Relaxed point defects in NdYCs2Te4 (P2/m)

Each is one defect in a periodic cell, named by the atoms that it adds and removes. Nearby atoms may have rearranged, and its site needn't be the most stable one. Unless it was free, the lattice is the bulk crystal's, which may come from another functional.

Nd in place of one Te atom (Cs12Nd7Te23Y6, charge -2, atomic moments summing to 1.5 μB), loosely relaxed in r2SCAN:
48
Lattice="-5.3184 0 -8.9299 0 -13.8102 0 -10.6349 0 8.9275" pbc="T T T"
Nd -5.326 -4.597 -8.838
Cs -6.442 -11.507 -4.586
Cs -6.669 -6.956 -4.444
Cs -2.66 -4.631 -4.378
Cs -6.666 -2.256 -4.436
Cs -2.608 -8.949 -4.153
Cs -2.651 -0.217 -4.181
Te -9.188 -11.517 -1.958
Te -13.277 -9.078 -1.973
Te -13.296 -0.139 -1.959
Te -1.415 -11.521 -1.757
Te -9.397 -6.894 -1.752
Te -9.394 -2.296 -1.755
Te -5.299 -9.2 -1.668
Te -13.333 -4.607 -1.748
Te -5.274 -4.6 -1.669
Te -5.309 -0.005 -1.655
Te -1.335 -6.892 -1.593
Te -1.329 -2.3 -1.594
Y -11.962 -11.525 -0.577
Y -12.044 -6.929 -0.072
Y -12.042 -2.302 -0.072
Nd -8.073 -13.791 -0.011
Y -3.991 -11.512 0.026
Nd -15.813 -9.373 0.018
Nd -8.063 -9.231 -0.03
Y -3.984 -6.923 0.05
Nd -8.027 -4.6 -0.01
Nd -15.793 -13.659 0.07
Y -3.983 -2.283 0.056
Te -10.915 -13.668 1.608
Te -10.885 -9.357 1.607
Te -10.772 -4.616 1.644
Te -2.688 -13.792 1.723
Te -6.665 -11.51 1.731
Te -2.687 -9.232 1.709
Te -6.67 -6.927 1.721
Te -6.673 -2.299 1.727
Te -14.547 -6.967 1.777
Te -2.75 -4.61 1.797
Te -14.535 -2.307 1.791
Nd -13.47 -11.449 2.08
Cs -9.393 -11.51 4.419
Cs -5.27 -9.195 4.384
Cs -9.454 -6.882 4.372
Cs -9.488 -2.319 4.37
Cs -5.283 -0.02 4.375
Cs -5.412 -4.608 4.475

Nd in place of one Cs atom (Cs11Nd7Te24Y6, charge +2), loosely relaxed in r2SCAN:
48
Lattice="-5.3184 0 -8.9299 0 -13.8102 0 -10.6349 0 8.9275" pbc="T T T"
Cs -6.807 -11.463 -4.505
Cs -6.684 -6.909 -4.514
Cs -6.814 -2.344 -4.504
Nd -2.645 -0.003 -3.703
Te -5.161 0 -1.958
Te -1.403 -11.639 -1.944
Te -1.402 -2.177 -1.94
Te -5.268 -9.218 -1.776
Te -9.368 -6.906 -1.787
Te -5.272 -4.59 -1.773
Te -9.404 -11.54 -1.708
Te -13.232 -9.237 -1.682
Te -1.309 -6.897 -1.699
Te -13.234 -4.574 -1.675
Te -9.404 -2.269 -1.702
Te -13.243 -0.003 -1.64
Y -4.007 -6.904 -0.08
Y -4.028 -11.467 -0.037
Nd -15.896 -9.202 0.007
Nd -7.978 -9.191 -0.047
Y -11.912 -6.907 -0.02
Nd -15.89 -4.618 0.025
Nd -7.979 -4.618 -0.044
Y -4.028 -2.344 -0.034
Nd -8.192 -13.807 0.096
Y -11.986 -11.495 0.062
Y -11.984 -2.314 0.065
Nd -15.869 -0.002 0.117
Te -6.581 -11.542 1.635
Te -2.699 -9.23 1.593
Te -2.702 -4.582 1.599
Te -6.584 -2.262 1.638
Te -2.751 0.001 1.605
Te -10.659 -9.196 1.694
Te -14.59 -6.912 1.677
Te -6.569 -6.904 1.684
Te -10.661 -4.615 1.696
Te -10.822 -13.808 1.932
Te -14.57 -11.556 1.887
Te -14.562 -2.236 1.898
Cs -5.341 -13.807 4.447
Cs -9.155 -11.457 4.42
Cs -5.307 -9.241 4.413
Cs -13.255 -9.094 4.441
Cs -9.247 -6.902 4.443
Cs -13.262 -4.73 4.434
Cs -5.315 -4.57 4.419
Cs -9.162 -2.358 4.424

Nd in place of one Cs atom (Cs11Nd7Te24Y6, charge +1, atomic moments summing to 0.5 μB), relaxed in r2SCAN:
48
Lattice="-5.3184 0 -8.9299 0 -13.8102 0 -10.6349 0 8.9275" pbc="T T T"
Cs -6.737 -11.489 -4.509
Cs -6.663 -6.907 -4.501
Cs -6.737 -2.318 -4.507
Nd -2.639 -0.004 -3.749
Te -1.391 -11.586 -1.891
Te -1.394 -2.233 -1.885
Te -5.156 -0.001 -1.926
Te -9.373 -6.906 -1.788
Te -9.4 -11.538 -1.714
Te -13.23 -9.238 -1.697
Te -5.274 -9.207 -1.748
Te -1.313 -6.896 -1.691
Te -13.233 -4.573 -1.688
Te -5.277 -4.603 -1.75
Te -9.399 -2.272 -1.72
Te -13.23 -0.001 -1.689
Y -3.978 -6.903 -0.065
Y -4.006 -11.474 -0.039
Nd -15.914 -9.26 0.008
Nd -7.988 -9.192 -0.045
Y -11.945 -6.908 -0.012
Nd -7.989 -4.615 -0.043
Nd -15.907 -4.55 0.022
Y -4.005 -2.338 -0.036
Y -12.008 -11.51 0.06
Y -12.004 -2.3 0.062
Nd -8.153 -0.002 0.063
Te -6.585 -11.535 1.641
Te -2.714 -9.234 1.635
Te -2.712 -4.576 1.641
Te -6.585 -2.274 1.648
Te -2.75 0.001 1.614
Te -10.665 -9.2 1.687
Te -14.59 -6.91 1.677
Te -6.58 -6.905 1.686
Te -10.668 -4.615 1.689
Te -10.776 -13.807 1.889
Te -14.541 -11.605 1.882
Te -14.535 -2.194 1.886
Cs -5.334 -13.809 4.439
Cs -9.205 -11.459 4.433
Cs -5.326 -9.232 4.431
Cs -13.269 -9.134 4.438
Cs -13.275 -4.678 4.432
Cs -5.328 -4.58 4.431
Cs -9.213 -2.353 4.434
Cs -9.267 -6.908 4.455
Nd -10.622 -13.807 8.912

Y in place of one Te atom (Cs12Nd6Te23Y7, charge +1, atomic moments summing to 1.5 μB), loosely relaxed in r2SCAN:
48
Lattice="-5.3184 0 -8.9299 0 -13.8102 0 -10.6349 0 8.9275" pbc="T T T"
Nd -5.318 0 -8.895
Cs -6.695 -11.516 -4.417
Cs -10.598 -9.222 -4.386
Cs -2.705 -9.219 -4.432
Cs -6.633 -6.91 -4.427
Cs -10.595 -4.591 -4.383
Cs -2.708 -4.59 -4.436
Cs -6.695 -2.299 -4.416
Cs -10.6 -0.005 -4.399
Te -4.949 -0.002 -1.888
Te -13.399 -8.99 -1.85
Te -13.392 -4.818 -1.839
Te -1.319 -11.511 -1.741
Te -5.304 -9.228 -1.671
Te -9.344 -6.91 -1.674
Te -1.486 -6.904 -1.723
Te -5.303 -4.59 -1.672
Te -1.318 -2.302 -1.741
Te -9.432 -11.664 -1.459
Te -13.092 -0.002 -1.477
Te -9.431 -2.147 -1.449
Y -12.264 -11.086 -0.107
Y -12.26 -2.72 -0.098
Nd -7.386 -0.007 -0.087
Y -3.89 -11.473 0
Nd -0.1 -9.149 0.016
Y -11.988 -6.907 0.014
Y -4.054 -6.909 0.028
Nd -0.096 -4.66 0.02
Y -3.888 -2.342 0
Nd -7.981 -9.224 0.059
Nd -7.979 -4.595 0.059
Y -10.605 -13.803 0.662
Te -10.735 -9.202 1.733
Te -2.74 -9.188 1.745
Te -14.593 -6.907 1.74
Te -10.736 -4.62 1.726
Te -2.737 -4.628 1.747
Te -2.691 -0.003 1.719
Te -14.651 -11.454 1.759
Te -6.491 -11.484 1.779
Te -6.637 -6.907 1.796
Te -14.651 -2.352 1.762
Te -6.485 -2.335 1.781
Cs -13.059 -13.806 4.303
Cs -9.491 -6.894 4.357
Cs -9.233 -11.526 4.487
Cs -9.239 -2.297 4.481

Y in place of one Te atom (Cs12Nd6Te23Y7, charge +3, atomic moments summing to 1.1 μB), relaxed in r2SCAN:
48
Lattice="-5.3184 0 -8.9299 0 -13.8102 0 -10.6349 0 8.9275" pbc="T T T"
Cs -6.583 -11.525 -4.412
Cs -10.548 -9.213 -4.393
Cs -2.679 -9.208 -4.423
Cs -6.601 -6.906 -4.384
Cs -10.546 -4.591 -4.387
Cs -2.682 -4.609 -4.424
Cs -6.583 -2.287 -4.41
Cs -10.494 -0.007 -4.427
Cs -2.568 -0.005 -4.263
Te -13.478 -8.917 -1.957
Te -13.479 -4.899 -1.949
Te -13.268 -0.046 -1.883
Te -1.333 -11.483 -1.681
Te -9.321 -6.908 -1.678
Te -1.414 -6.907 -1.666
Te -1.342 -2.342 -1.683
Te -5.162 -0.001 -1.669
Te -5.25 -9.233 -1.635
Te -5.255 -4.58 -1.634
Te -9.498 -11.728 -1.363
Te -9.499 -2.077 -1.355
Y -12.097 -10.755 -0.265
Y -12.126 -3.023 -0.281
Nd -0.069 -9.156 0.049
Y -11.991 -6.901 -0.043
Y -3.908 -11.484 0.079
Nd -7.906 -9.187 0.065
Y -3.999 -6.905 0.07
Nd -0.074 -4.659 0.058
Nd -7.916 -4.622 0.064
Y -3.912 -2.33 0.081
Nd -7.61 -0.001 0.172
Y -11.589 -13.799 0.493
Te -14.206 -11.676 1.648
Te -10.703 -9.091 1.701
Te -14.554 -6.913 1.746
Te -10.722 -4.704 1.684
Te -14.231 -2.152 1.664
Te -2.602 -0.001 1.749
Te -2.673 -9.207 1.789
Te -6.593 -6.903 1.81
Te -2.678 -4.605 1.795
Te -6.512 -11.449 1.851
Te -6.516 -2.362 1.853
Cs -9.493 -6.892 4.304
Cs -9.392 -2.321 4.34
Cs -9.371 -11.513 4.355
Nd -10.632 -0.009 8.886

Y in place of one Te atom (Cs12Nd6Te23Y7, charge +5), relaxed in r2SCAN:
48
Lattice="-5.3184 0 -8.9299 0 -13.8102 0 -10.6349 0 8.9275" pbc="T T T"
Cs -6.559 -11.489 -4.462
Cs -6.561 -2.329 -4.46
Cs -10.496 -0.009 -4.477
Cs -10.567 -9.195 -4.359
Cs -2.729 -9.2 -4.413
Cs -6.608 -6.908 -4.364
Cs -10.567 -4.628 -4.361
Cs -2.734 -4.613 -4.411
Te -13.479 -8.849 -1.911
Te -13.472 -4.951 -1.904
Te -4.926 -0.005 -1.797
Te -1.311 -11.483 -1.7
Te -1.468 -6.906 -1.683
Te -1.308 -2.331 -1.699
Te -13.161 0.001 -1.664
Te -5.292 -9.24 -1.618
Te -9.34 -6.906 -1.612
Te -5.296 -4.577 -1.617
Te -9.468 -11.687 -1.355
Te -9.476 -2.118 -1.319
Y -12.381 -10.841 -0.259
Y -12.369 -2.967 -0.241
Y -10.855 -13.792 -0.004
Nd -7.247 -0.002 -0.04
Nd -0.094 0.001 0.045
Y -3.852 -11.422 0.061
Nd -7.894 -9.129 0.12
Nd -0.142 -9.114 0.081
Y -11.985 -6.905 0.063
Y -4.023 -6.907 0.056
Nd -7.891 -4.692 0.128
Nd -0.136 -4.695 0.083
Y -3.849 -2.395 0.061
Te -14.448 -11.549 1.698
Te -10.77 -9.278 1.665
Te -10.771 -4.551 1.675
Te -14.451 -2.26 1.702
Te -2.659 -0.003 1.744
Te -6.536 -11.507 1.813
Te -2.728 -9.176 1.806
Te -14.574 -6.909 1.764
Te -2.726 -4.639 1.807
Te -6.532 -2.309 1.811
Te -6.613 -6.912 1.88
Cs -9.627 -6.904 4.27
Cs -9.289 -11.376 4.49
Cs -9.288 -2.434 4.49
Cs -13.114 -0.003 4.459

Y in place of one Te atom (Cs12Nd6Te23Y7, charge -1), loosely relaxed in r2SCAN:
48
Lattice="-5.3184 0 -8.9299 0 -13.8102 0 -10.6349 0 8.9275" pbc="T T T"
Nd -5.308 -4.637 -8.908
Cs -2.659 -9.293 -4.458
Cs -6.652 -6.941 -4.452
Cs -2.654 -4.608 -4.456
Cs -6.633 -2.336 -4.476
Cs -6.743 -11.562 -4.405
Cs -10.67 -9.292 -4.427
Cs -10.626 -4.706 -4.443
Te -13.361 -8.964 -1.752
Te -9.368 -2.414 -1.79
Te -5.085 -0.045 -1.838
Te -1.419 -11.539 -1.682
Te -5.287 -9.248 -1.704
Te -9.36 -6.961 -1.73
Te -1.416 -6.937 -1.721
Te -5.255 -4.65 -1.717
Te -13.217 -4.598 -1.681
Te -1.346 -2.349 -1.729
Te -13.289 -0.025 -1.649
Te -9.466 -11.669 -1.539
Nd -7.68 -0.251 -0.165
Y -12.332 -11.299 -0.131
Y -4.059 -11.573 0.002
Nd -7.961 -9.173 0.012
Y -3.992 -6.942 0.014
Nd -7.954 -4.629 -0.024
Y -3.967 -2.366 -0.009
Y -11.931 -2.327 -0.024
Nd -0.052 -0.033 0.032
Nd -0.084 -9.214 0.067
Y -11.955 -6.923 0.063
Y -9.809 -12.41 1.427
Te -6.735 -11.615 1.719
Te -10.708 -9.335 1.704
Te -2.7 -4.665 1.716
Te -10.671 -4.559 1.722
Te -14.536 -2.319 1.736
Te -2.76 -0.038 1.74
Te -14.698 -11.524 1.802
Te -2.784 -9.248 1.756
Te -6.615 -6.955 1.765
Te -14.568 -6.92 1.789
Te -6.523 -2.434 1.777
Cs -9.408 -6.832 4.399
Cs -13.092 -0.034 4.352
Cs -9.257 -2.31 4.459
Cs -5.392 -0.043 4.489
Cs -9.224 -11.374 4.81

Y in place of one Te atom (Cs12Nd6Te23Y7, charge -3), loosely relaxed in r2SCAN:
48
Lattice="-5.3184 0 -8.9299 0 -13.8102 0 -10.6349 0 8.9275" pbc="T T T"
Cs -6.681 -11.519 -4.476
Cs -6.604 -6.959 -4.476
Cs -6.592 -2.242 -4.488
Cs -2.595 -9.014 -4.312
Cs -2.573 -0.179 -4.322
Te -13.212 -9.132 -1.869
Te -13.21 -0.092 -1.888
Te -9.318 -11.519 -1.817
Te -1.439 -11.501 -1.832
Te -9.341 -2.313 -1.757
Te -5.286 -9.211 -1.678
Te -9.35 -6.908 -1.748
Te -13.257 -4.609 -1.734
Te -5.242 -4.601 -1.687
Te -5.27 -0.005 -1.69
Te -1.326 -6.928 -1.648
Te -1.313 -2.243 -1.645
Y -12.063 -11.539 -0.214
Nd -8.032 -13.798 -0.003
Y -3.92 -11.515 0.008
Nd -8.048 -9.237 0.008
Y -12.013 -6.953 -0.024
Y -3.936 -6.946 0.024
Nd -15.921 -4.594 0.046
Nd -7.967 -4.606 -0.009
Y -12.006 -2.257 -0.032
Y -3.919 -2.251 0.023
Nd -15.782 -13.537 0.062
Nd -15.826 -9.424 0.05
Te -10.743 -13.777 1.688
Te -2.703 -13.797 1.737
Te -6.618 -11.516 1.728
Te -10.774 -9.274 1.698
Te -2.715 -9.217 1.743
Te -6.62 -6.915 1.729
Te -10.701 -4.608 1.665
Te -14.531 -2.278 1.742
Te -6.612 -2.308 1.728
Te -14.534 -6.906 1.767
Te -2.709 -4.607 1.763
Y -14.429 -11.473 1.994
Cs -5.289 -9.216 4.429
Cs -9.38 -6.909 4.442
Cs -9.387 -2.32 4.437
Cs -5.272 -0.011 4.41
Cs -9.365 -11.511 4.46
Cs -13.247 -4.584 4.51
Cs -5.342 -4.611 4.469

Y in place of one Te atom (Cs12Nd6Te23Y7, charge +2, atomic moments summing to 1.7 μB), loosely relaxed in r2SCAN:
48
Lattice="-5.3184 0 -8.9299 0 -13.8102 0 -10.6349 0 8.9275" pbc="T T T"
Nd -5.339 -0.001 -8.871
Cs -6.671 -11.502 -4.429
Cs -10.596 -9.215 -4.388
Cs -2.722 -9.205 -4.426
Cs -6.63 -6.91 -4.416
Cs -10.592 -4.598 -4.386
Cs -2.724 -4.605 -4.427
Cs -6.676 -2.315 -4.428
Cs -10.58 -0.002 -4.408
Te -13.411 -8.973 -1.865
Te -13.405 -4.833 -1.857
Te -4.911 -0.005 -1.888
Te -1.309 -11.511 -1.733
Te -5.308 -9.231 -1.659
Te -9.348 -6.906 -1.655
Te -1.487 -6.904 -1.717
Te -5.308 -4.588 -1.66
Te -1.306 -2.305 -1.735
Te -13.103 -0.002 -1.471
Te -9.432 -11.669 -1.443
Te -9.434 -2.145 -1.428
Y -12.294 -11.025 -0.113
Y -12.293 -2.781 -0.103
Nd -7.32 -0.005 -0.104
Y -3.874 -11.455 0.005
Nd -0.112 -9.135 0.029
Y -11.992 -6.905 0.024
Y -4.055 -6.909 0.032
Nd -0.108 -4.675 0.033
Y -3.871 -2.362 0.005
Nd -7.966 -9.205 0.075
Nd -7.962 -4.614 0.078
Y -10.651 -13.801 0.44
Te -10.738 -9.207 1.735
Te -14.591 -6.907 1.745
Te -10.74 -4.61 1.731
Te -2.693 -0.002 1.719
Te -14.631 -11.456 1.762
Te -6.506 -11.5 1.783
Te -2.739 -9.186 1.755
Te -6.632 -6.908 1.817
Te -2.737 -4.633 1.756
Te -14.635 -2.353 1.767
Te -6.501 -2.318 1.782
Cs -13.054 -13.808 4.308
Cs -9.517 -6.9 4.342
Cs -9.236 -11.493 4.5
Cs -9.236 -2.323 4.496

Y in place of one Te atom (Cs12Nd6Te23Y7, charge +4, atomic moments summing to 0.8 μB), loosely relaxed in r2SCAN:
48
Lattice="-5.3184 0 -8.9299 0 -13.8102 0 -10.6349 0 8.9275" pbc="T T T"
Cs -6.53 -11.514 -4.459
Cs -6.534 -2.299 -4.456
Cs -10.555 -9.2 -4.377
Cs -2.709 -9.195 -4.423
Cs -6.604 -6.908 -4.368
Cs -10.552 -4.613 -4.379
Cs -2.708 -4.618 -4.426
Cs -10.491 -0.004 -4.409
Te -13.465 -8.892 -1.926
Te -13.456 -4.925 -1.923
Te -1.34 -11.43 -1.68
Te -9.33 -6.91 -1.663
Te -1.425 -6.905 -1.669
Te -1.338 -2.388 -1.679
Te -5.071 -0.002 -1.709
Te -5.263 -9.234 -1.627
Te -5.264 -4.584 -1.627
Te -9.573 -11.815 -1.214
Te -9.572 -1.993 -1.204
Y -12.081 -10.66 -0.187
Y -12.09 -3.141 -0.193
Nd -0.062 -0.002 -0.093
Y -11.988 -6.906 -0.01
Y -3.878 -11.443 0.09
Nd -7.906 -9.175 0.081
Nd -0.069 -9.123 0.051
Y -4.003 -6.907 0.071
Nd -0.067 -4.686 0.056
Nd -7.909 -4.638 0.08
Y -3.878 -2.371 0.089
Nd -7.458 0.001 0.074
Y -11.878 -13.807 0.179
Te -14.157 -11.75 1.612
Te -14.167 -2.068 1.613
Te -2.609 -0.002 1.737
Te -6.511 -11.474 1.835
Te -2.665 -9.187 1.803
Te -10.68 -9.038 1.761
Te -14.557 -6.908 1.77
Te -6.598 -6.905 1.818
Te -10.685 -4.768 1.751
Te -2.664 -4.625 1.803
Te -6.512 -2.337 1.833
Cs -9.359 -11.293 4.392
Cs -9.471 -6.9 4.354
Cs -9.362 -2.531 4.389
Cs -13.13 -0.003 4.627
Te -8.164 -0.017 6.802

Y in place of one Cs atom (Cs11Nd6Te24Y7, charge +2), relaxed in r2SCAN:
48
Lattice="-5.3184 0 -8.9299 0 -13.8102 0 -10.6349 0 8.9275" pbc="T T T"
Cs -6.723 -11.485 -4.525
Cs -6.654 -6.907 -4.501
Cs -6.729 -2.322 -4.522
Y -2.64 -0.002 -3.283
Te -1.391 -11.616 -1.867
Te -1.397 -2.196 -1.862
Te -5.169 -0.003 -1.876
Te -5.255 -9.229 -1.761
Te -9.357 -6.904 -1.8
Te -1.335 -6.899 -1.753
Te -5.255 -4.576 -1.761
Te -9.383 -11.536 -1.738
Te -13.246 -9.226 -1.734
Te -13.25 -4.584 -1.728
Te -9.385 -2.275 -1.736
Te -13.276 -0.002 -1.684
Nd -7.985 -9.193 -0.054
Y -11.914 -6.906 -0.054
Y -4.001 -6.902 -0.08
Nd -7.984 -4.615 -0.052
Y -11.986 -11.486 -0.003
Y -4.035 -11.443 0.032
Nd -15.883 -9.155 -0.002
Nd -15.883 -4.665 0.009
Y -4.037 -2.366 0.04
Y -11.988 -2.325 0
Nd -8.228 0 0.092
Nd -15.835 -0.003 0.151
Te -6.605 -11.547 1.643
Te -2.681 -9.207 1.614
Te -2.683 -4.599 1.625
Te -2.733 0.001 1.629
Te -10.678 -9.196 1.668
Te -14.551 -6.909 1.703
Te -6.573 -6.904 1.667
Te -10.679 -4.615 1.668
Te -6.608 -2.26 1.653
Te -14.566 -11.5 1.791
Te -14.566 -2.304 1.798
Te -10.835 0.001 1.847
Cs -9.231 -11.482 4.403
Cs -13.262 -9.157 4.42
Cs -5.314 -9.226 4.407
Cs -9.264 -6.903 4.413
Cs -13.265 -4.67 4.416
Cs -5.321 -4.583 4.411
Cs -9.237 -2.33 4.405
Cs -5.344 0.001 4.443

Y in place of one Cs atom (Cs11Nd6Te24Y7, charge +1, atomic moments summing to 0.5 μB), relaxed in r2SCAN:
48
Lattice="-5.3184 0 -8.9299 0 -13.8102 0 -10.6349 0 8.9275" pbc="T T T"
Cs -6.668 -11.513 -4.537
Cs -6.637 -6.905 -4.498
Cs -6.669 -2.296 -4.538
Y -2.598 -13.805 -3.184
Te -9.376 -11.528 -1.752
Te -1.406 -11.5 -1.839
Te -5.258 -9.222 -1.753
Te -9.361 -6.906 -1.797
Te -5.257 -4.585 -1.757
Te -9.377 -2.283 -1.751
Te -1.415 -2.314 -1.842
Te -5.182 0 -1.824
Te -13.241 -9.229 -1.733
Te -1.338 -6.906 -1.735
Te -13.242 -4.584 -1.733
Te -13.264 -0.002 -1.727
Nd -7.987 -9.194 -0.054
Y -3.978 -6.903 -0.076
Nd -7.984 -4.614 -0.055
Nd -15.939 -13.808 -0.002
Y -12.003 -11.51 0.003
Y -4.025 -11.432 0.045
Nd -15.887 -9.205 0.007
Y -11.939 -6.907 -0.045
Nd -15.89 -4.603 0.006
Y -4.023 -2.375 0.045
Y -12.004 -2.305 0.004
Nd -8.177 0 0.047
Te -2.749 -13.808 1.64
Te -6.613 -11.534 1.661
Te -10.677 -9.199 1.663
Te -2.684 -9.203 1.652
Te -14.555 -6.906 1.695
Te -6.579 -6.905 1.67
Te -10.674 -4.615 1.661
Te -2.686 -4.604 1.657
Te -6.613 -2.273 1.663
Te -14.546 -11.573 1.788
Te -14.544 -2.243 1.79
Te -10.782 -0.003 1.798
Cs -9.27 -11.486 4.407
Cs -13.276 -9.17 4.409
Cs -5.323 -9.223 4.411
Cs -9.288 -6.905 4.426
Cs -13.275 -4.641 4.406
Cs -5.326 -4.587 4.412
Cs -9.271 -2.328 4.407
Cs -5.34 0.001 4.434
